Relaxed crystal structures

Co3Ga2Sb (P4/nmm), relaxed in r2SCAN:
{"group": "P4/nmm", "origin": 2, "cell": {"a": 3.91, "c": 11.923}, "sites": [["Co", "2b", 0.75, 0.25, 0.5], ["Co", "4f", 0.75, 0.25, 0.2505], ["Ga", "2c", 0.25, 0.25, 0.3772], ["Ga", "2c", 0.25, 0.25, 0.6319], ["Sb", "2c", 0.25, 0.25, 0.1151]]}

Co3Ga2Sn (P4/nmm), relaxed in r2SCAN:
{"group": "P4/nmm", "origin": 2, "cell": {"a": 3.946, "c": 11.212}, "sites": [["Co", "2b", 0.75, 0.25, 0.5], ["Co", "4f", 0.75, 0.25, 0.2382], ["Ga", "2c", 0.25, 0.25, 0.3699], ["Ga", "2c", 0.25, 0.25, 0.6388], ["Sn", "2c", 0.25, 0.25, 0.0892]]}

Co3Ga2Ge2 (Cmmm), relaxed in r2SCAN:
{"group": "Cmmm", "cell": {"a": 2.863, "b": 22.323, "c": 2.829}, "sites": [["Co", "2a", 0, 0, 0], ["Co", "4i", 0, 0.1295, 0], ["Ga", "4j", 0, 0.4359, 0.5], ["Ge", "4j", 0, 0.3057, 0.5]]}

Co5Ga4Sb2 (C2/m), relaxed in r2SCAN:
{"group": "C2/m", "cell": {"a": 6.899, "b": 4.025, "c": 12.134, "beta": 100.71}, "sites": [["Co", "2a", 0, 0, 0], ["Co", "4i", 0.2534, 0, 0.724], ["Co", "4i", 0.374, 0, 0.1415], ["Ga", "4i", 0.0608, 0, 0.2091], ["Ga", "4i", 0.3135, 0, 0.9313], ["Sb", "4i", 0.4437, 0, 0.3691]]}

Co9Ga8Sb2 (C2/m), relaxed in r2SCAN:
{"group": "C2/m", "cell": {"a": 6.91, "b": 4.051, "c": 18.531, "beta": 90.11}, "sites": [["Co", "2a", 0, 0, 0], ["Co", "4i", 0.0188, 0, 0.2687], ["Co", "4i", 0.3083, 0, 0.6451], ["Co", "4i", 0.3267, 0, 0.9108], ["Co", "4i", 0.3461, 0, 0.1779], ["Ga", "4i", 0.0098, 0, 0.1341], ["Ga", "4i", 0.3177, 0, 0.7772], ["Ga", "4i", 0.3366, 0, 0.0445], ["Ga", "4i", 0.3548, 0, 0.3125], ["Sb", "4i", 0.0256, 0, 0.4151]]}

Co5Ga4As2 (R-3m), relaxed in r2SCAN:
{"group": "R-3m", "cell": {"a": 3.96, "c": 34.883}, "sites": [["Co", "3a", 0, 0, 0], ["Co", "6c", 0, 0, 0.383], ["Co", "6c", 0, 0, 0.2362], ["Ga", "6c", 0, 0, 0.3093], ["Ga", "6c", 0, 0, 0.0722], ["As", "6c", 0, 0, 0.4535]]}

Co5Ga4Bi2 (C2/m), relaxed in r2SCAN:
{"group": "C2/m", "cell": {"a": 6.969, "b": 4.015, "c": 12.533, "beta": 92.19}, "sites": [["Co", "2a", 0, 0, 0], ["Co", "4i", 0.3133, 0, 0.7459], ["Co", "4i", 0.346, 0, 0.1342], ["Ga", "4i", 0.0166, 0, 0.2008], ["Ga", "4i", 0.3276, 0, 0.9368], ["Bi", "4i", 0.3608, 0, 0.3657]]}

Co9Ga8Sb2 (P-1), relaxed in r2SCAN:
{"group": "P-1", "cell": {"a": 6.461, "b": 6.496, "c": 5.839, "alpha": 90.4, "beta": 90.76, "gamma": 90.29}, "sites": [["Co", "1b", 0, 0, 0.5], ["Co", "2i", 0.4081, 0.7943, 0.0024], ["Co", "2i", 0.2, 0.4114, 0.0007], ["Co", "2i", 0.3967, 0.801, 0.5072], ["Co", "2i", 0.1966, 0.3955, 0.4997], ["Ga", "2i", 0.8901, 0.3013, 0.2479], ["Ga", "2i", 0.7136, 0.8973, 0.249], ["Ga", "2i", 0.0955, 0.6906, 0.2516], ["Ga", "2i", 0.5024, 0.5089, 0.2565], ["Sb", "2i", 0.2883, 0.096, 0.2389]]}

Co9Ga8Sb2 (P4/mmm), relaxed in r2SCAN:
{"group": "P4/mmm", "cell": {"a": 2.922, "c": 30.089}, "sites": [["Co", "1a", 0, 0, 0], ["Co", "2g", 0, 0, 0.092], ["Co", "2g", 0, 0, 0.1841], ["Co", "2g", 0, 0, 0.2759], ["Co", "2g", 0, 0, 0.3693], ["Ga", "2h", 0.5, 0.5, 0.046], ["Ga", "2h", 0.5, 0.5, 0.1381], ["Ga", "2h", 0.5, 0.5, 0.2301], ["Ga", "2h", 0.5, 0.5, 0.3223], ["Sb", "2h", 0.5, 0.5, 0.4257]]}

Co9Ga8Sn2 (P4/mmm), relaxed in r2SCAN:
{"group": "P4/mmm", "cell": {"a": 2.933, "c": 28.254}, "sites": [["Co", "1a", 0, 0, 0], ["Co", "2g", 0, 0, 0.0977], ["Co", "2g", 0, 0, 0.1955], ["Co", "2g", 0, 0, 0.2933], ["Co", "2g", 0, 0, 0.3922], ["Ga", "2h", 0.5, 0.5, 0.0488], ["Ga", "2h", 0.5, 0.5, 0.1466], ["Ga", "2h", 0.5, 0.5, 0.2442], ["Ga", "2h", 0.5, 0.5, 0.3418], ["Sn", "2h", 0.5, 0.5, 0.4488]]}

Co9Ga8Sb2 (I4/mmm), relaxed in r2SCAN:
{"group": "I4/mmm", "cell": {"a": 2.923, "c": 59.17}, "sites": [["Co", "2a", 0, 0, 0], ["Co", "4e", 0, 0, 0.0468], ["Co", "4e", 0, 0, 0.0936], ["Co", "4e", 0, 0, 0.1403], ["Co", "4e", 0, 0, 0.1878], ["Ga", "4e", 0, 0, 0.4766], ["Ga", "4e", 0, 0, 0.4298], ["Ga", "4e", 0, 0, 0.383], ["Ga", "4e", 0, 0, 0.3361], ["Sb", "4e", 0, 0, 0.2836]]}
